Relaxed surfaces of Be5Cd2Te7 (I-4m2)

Miller indices refer to the conventional cell with roughly a = 4.1 Å, c = 42.1 Å. A slab's termination, or an adsorbate's site, needn't be the most stable one. Unless it was free, the lattice is the bulk crystal's, which may come from another functional.

A (1 1 14) slab (25 Be, 10 Cd and 35 Te atoms), relaxed in r2SCAN+rVV10 with the first 20 atoms held:
70
Lattice="5.8209 0 0 0 29.3517 0 0 0 23.7339" pbc="T T F"
Be 2.91 15.292 10.144
Te 1.455 17.295 10.055
Te 1.455 13.313 10.258
Te 4.366 1.898 11.38
Be 0 29.271 11.494
Cd 0 4.254 11.63
Te 4.366 27.267 11.584
Be 0 25.268 11.678
Te 4.366 23.27 11.772
Te 4.366 6.595 11.867
Be 0 21.271 11.867
Te 4.366 19.273 11.962
Cd 0 8.937 12.103
Be 0 17.274 12.056
Be 0 13.272 12.24
Te 4.366 15.275 12.15
Te 4.366 11.293 12.354
Te 1.455 29.229 13.475
Be 2.91 27.251 13.589
Te 1.455 25.247 13.679
Te 4.561 6.045 7.005
Te 4.178 10.965 7.16
Te 4.36 1.953 7.374
Te 4.316 27.237 7.524
Te 4.301 23.235 7.705
Cd 5.43 8.575 7.793
Be 5.517 4.015 7.881
Te 4.014 15.476 7.947
Te 4.288 19.286 7.883
Be 5.451 29.275 8.039
Cd 5.437 13.155 8.225
Be 5.442 25.255 8.227
Be 5.441 21.279 8.419
Be 5.389 17.304 8.568
Te 1.578 3.999 9.321
Cd 3.05 6.397 9.347
Be 2.926 1.943 9.375
Te 1.502 29.276 9.512
Be 2.934 27.259 9.555
Te 1.553 8.75 9.75
Te 1.491 25.261 9.703
Cd 3.127 11.08 9.783
Be 2.935 23.256 9.75
Be 2.926 19.272 9.929
Te 1.486 21.271 9.892
Te 1.486 21.272 13.841
Be 2.926 23.27 13.805
Cd 3.127 2.11 13.951
Te 1.553 4.441 13.984
Te 1.491 17.281 14.031
Be 2.935 19.287 13.984
Te 1.502 13.266 14.222
Be 2.934 15.284 14.178
Cd 3.05 6.793 14.387
Te 1.578 9.192 14.413
Be 2.926 11.247 14.359
Be 5.389 25.239 15.166
Be 5.441 21.263 15.315
Cd 5.437 0.036 15.508
Be 5.442 17.288 15.507
Be 5.451 13.267 15.695
Te 4.014 27.066 15.787
Cd 5.43 4.616 15.941
Be 5.517 9.176 15.853
Te 4.288 23.256 15.851
Te 4.301 19.307 16.029
Te 4.316 15.305 16.21
Te 4.36 11.238 16.359
Te 4.178 2.226 16.574
Te 4.561 7.146 16.729

A (101) slab (15 Be, 6 Cd and 21 Te atoms), relaxed in r2SCAN+rVV10 with the first 14 atoms held:
42
Lattice="4.116 0 0 -2.058 21.2297 0 0 0 26.1299" pbc="T T F"
Cd 0 11.957 11.287
Te 2.058 13.818 11.468
Be 0 17.898 11.865
Te 2.058 19.265 11.998
Be 2.058 2.134 12.398
Te 0 3.502 12.531
Cd 2.058 8.075 12.976
Te 0 9.917 13.156
Be 2.058 14.957 13.647
Te 0 16.331 13.78
Be 2.058 20.432 14.18
Te 2.058 0.568 14.313
Be 0 4.676 14.713
Te 2.058 6.015 14.843
Te 2.058 14.611 7.198
Cd 0 12.934 7.633
Te 2.058 19.744 7.86
Te 0 3.905 8.34
Be 0 18.625 8.371
Te 0 10.434 8.754
Be 2.058 2.783 8.86
Cd 2.058 8.709 9.291
Be 2.058 15.36 9.538
Te 0 16.705 9.761
Be 2.058 20.792 10.087
Te 2.058 0.906 10.287
Be 0 4.992 10.538
Te 2.058 6.39 10.65
Te 2.058 13.224 15.41
Cd 0 11.259 15.741
Be 0 17.461 15.975
Te 2.058 18.829 16.025
Be 2.058 1.755 16.495
Te 0 3.115 16.569
Be 2.058 14.871 17.116
Cd 2.058 7.652 17.281
Be 2.058 20.48 17.738
Te 0 9.461 17.781
Te 0 15.9 17.843
Te 2.058 0.259 18.438
Be 0 4.7 18.395
Te 2.058 5.556 19.243

A (001) slab (10 Be, 4 Cd and 14 Te atoms), relaxed in r2SCAN+rVV10 with the first 18 atoms held:
28
Lattice="5.8209 0 0 0 5.8209 0 0 0 35.5097" pbc="T T F"
Te 4.366 1.455 12.76
Te 1.455 4.366 12.76
Be 0 0 14.105
Be 2.91 2.91 14.105
Te 1.455 1.455 15.485
Te 4.366 4.366 15.485
Be 2.91 0 16.859
Be 0 2.91 16.859
Te 4.366 1.455 18.232
Te 1.455 4.366 18.232
Be 0 0 19.605
Be 2.91 2.91 19.605
Te 1.455 1.455 20.978
Te 4.366 4.366 20.978
Be 2.91 0 22.351
Be 0 2.91 22.351
Te 4.366 1.455 23.725
Te 1.455 4.366 23.725
Cd 0 0 8.683
Te 1.792 1.792 9
Te 4.029 4.029 9
Cd 2.91 0 10.88
Cd 0 2.91 10.88
Be 0 0 25.121
Be 2.91 2.91 25.121
Te 1.735 1.176 26.522
Te 4.086 4.645 26.522
Cd 0 2.91 27.264
